Relaxed structures from a DFT study of these cases:
- an inhibitor layer of methoxytrimethylsilane (bound by SiMe3(OMe) → SiC4H11O* + ½ H2) on bare Cu(111)
- a full inhibitor layer of methoxytrimethylsilane (bound by SiMe3(OMe) → SiC4H11O* + ½ H2) on bare Cu(111)

They can include metastable forms and reference structures, such as a clean host or a free molecule. Learned potentials proposed many of the starting structures, and made any amorphous part.

A slab (C12Cu108H33O3Si3), relaxed in r2SCAN+rVV10 with the first 54 atoms held:
159
Lattice="13.0813 0 0 -6.5407 11.3288 0 0 0 25" pbc="T T F"
Cu 2.907 0 6
Cu 7.267 0 6
Cu 11.628 0 6
Cu 0.727 1.259 6
Cu 5.087 1.259 6
Cu 9.448 1.259 6
Cu -1.454 2.518 6
Cu 2.907 2.518 6
Cu 7.267 2.518 6
Cu 0.727 3.776 6
Cu 5.087 3.776 6
Cu 9.448 3.776 6
Cu -1.454 5.035 6
Cu 2.907 5.035 6
Cu 7.267 5.035 6
Cu -3.634 6.294 6
Cu 0.727 6.294 6
Cu 5.087 6.294 6
Cu -1.454 7.553 6
Cu 2.907 7.553 6
Cu 7.267 7.553 6
Cu -3.634 8.811 6
Cu 0.727 8.811 6
Cu 5.087 8.811 6
Cu -5.814 10.07 6
Cu -1.453 10.07 6
Cu 2.907 10.07 6
Cu 1.454 0 8.056
Cu 5.814 0 8.056
Cu 10.174 0 8.056
Cu -0.727 1.259 8.056
Cu 3.634 1.259 8.056
Cu 7.994 1.259 8.056
Cu 1.454 2.518 8.056
Cu 5.814 2.518 8.056
Cu 10.174 2.518 8.056
Cu -0.727 3.776 8.056
Cu 3.634 3.776 8.056
Cu 7.994 3.776 8.056
Cu -2.907 5.035 8.056
Cu 1.454 5.035 8.056
Cu 5.814 5.035 8.056
Cu -0.727 6.294 8.056
Cu 3.634 6.294 8.056
Cu 7.994 6.294 8.056
Cu -2.907 7.553 8.056
Cu 1.454 7.553 8.056
Cu 5.814 7.553 8.056
Cu -5.087 8.811 8.056
Cu -0.727 8.811 8.056
Cu 3.634 8.811 8.056
Cu -2.907 10.07 8.056
Cu 1.454 10.07 8.056
Cu 5.814 10.07 8.056
Cu 4.366 0.01 10.108
Cu 2.172 1.247 10.079
Cu 10.893 1.225 10.13
Cu -0.019 2.503 10.093
Cu 4.368 2.495 10.115
Cu 8.714 2.493 10.096
Cu 2.167 3.765 10.075
Cu 6.535 3.762 10.088
Cu 10.894 3.753 10.087
Cu 0.002 5.047 10.116
Cu 4.35 5.029 10.073
Cu 8.712 5.028 10.08
Cu -2.184 6.283 10.097
Cu 2.157 6.295 10.127
Cu 6.542 6.28 10.081
Cu -0.01 7.545 10.081
Cu 8.718 7.542 10.084
Cu 4.343 7.551 10.125
Cu -2.174 8.794 10.1
Cu 2.178 8.799 10.145
Cu 6.53 8.798 10.095
Cu -4.359 10.058 10.077
Cu 0.011 10.067 10.128
Cu 4.35 10.057 10.082
Cu 2.163 11.313 10.135
Cu 6.518 11.312 10.108
Cu 6.531 1.228 10.153
Cu 0.721 1.246 12.108
Cu 9.421 1.294 12.141
Cu 2.867 2.509 12.094
Cu 7.256 2.544 12.119
Cu 0.709 3.764 12.119
Cu 5.08 3.792 12.105
Cu 9.425 3.791 12.105
Cu -1.49 4.988 12.108
Cu 2.902 4.99 12.089
Cu 7.266 5.028 12.138
Cu 5.115 6.263 12.098
Cu 9.43 6.279 12.129
Cu -1.484 7.52 12.148
Cu 7.276 7.527 12.124
Cu -3.643 8.786 12.128
Cu 0.702 8.767 12.131
Cu -5.768 10.042 12.105
Cu 2.935 10.048 12.146
Cu -1.503 10.066 12.09
Cu -3.66 11.317 12.11
Cu 5.052 1.27 12.24
Cu 11.627 2.501 12.151
Cu 0.676 6.292 12.222
Cu 2.941 7.491 12.204
Cu 5.126 8.797 12.151
Cu 5.093 11.271 12.19
Cu 0.72 11.303 12.289
C 0.166 7.46 13.911
C 4.495 10.277 13.913
H 0.265 8.552 14.087
H 5.15 9.448 14.238
H 3.471 9.934 14.158
H -0.848 7.23 14.277
C 0.965 11.292 14.277
O 5.097 1.465 14.436
H 8.262 0.72 14.523
O 10.614 1.698 14.485
H 3.722 2.982 14.501
H 4.93 7.025 14.541
O 2.884 7.161 14.463
H 0.596 0.966 14.576
H 1.559 4.354 14.61
H -1.954 9.663 14.608
H 1.381 10.325 14.586
H 9.985 3.637 14.673
Si 11.337 0.324 15.126
H 3.112 1.416 15.077
C 3.979 2.084 15.072
Si 1.383 6.783 15.129
C 4.07 6.848 15.194
Si 5.993 0.296 15.266
C 10.268 2.802 15.319
C 0.057 0.659 15.479
C 1.239 4.953 15.468
H 4.081 5.795 15.492
C -1.652 10.145 15.546
H 0.192 4.699 15.66
H 11.118 3.109 15.938
H -5.989 11.095 15.872
H 9.423 2.548 15.965
H 4.229 2.375 16.096
H 4.153 7.484 16.08
H -2.57 10.448 16.058
H 0.166 1.456 16.221
H -1.159 9.394 16.169
H 1.821 4.651 16.343
H 1.428 8.774 16.617
H 2.863 11.139 16.593
C 3.937 11.268 16.746
H 6.915 2.004 16.819
C 1.285 7.699 16.761
C 6.423 1.035 16.937
H 0.308 7.552 17.227
H 4.328 10.336 17.164
H 7.118 0.374 17.462
H 10.624 0.721 17.495
H 2.039 7.352 17.472
H 5.555 1.171 17.587
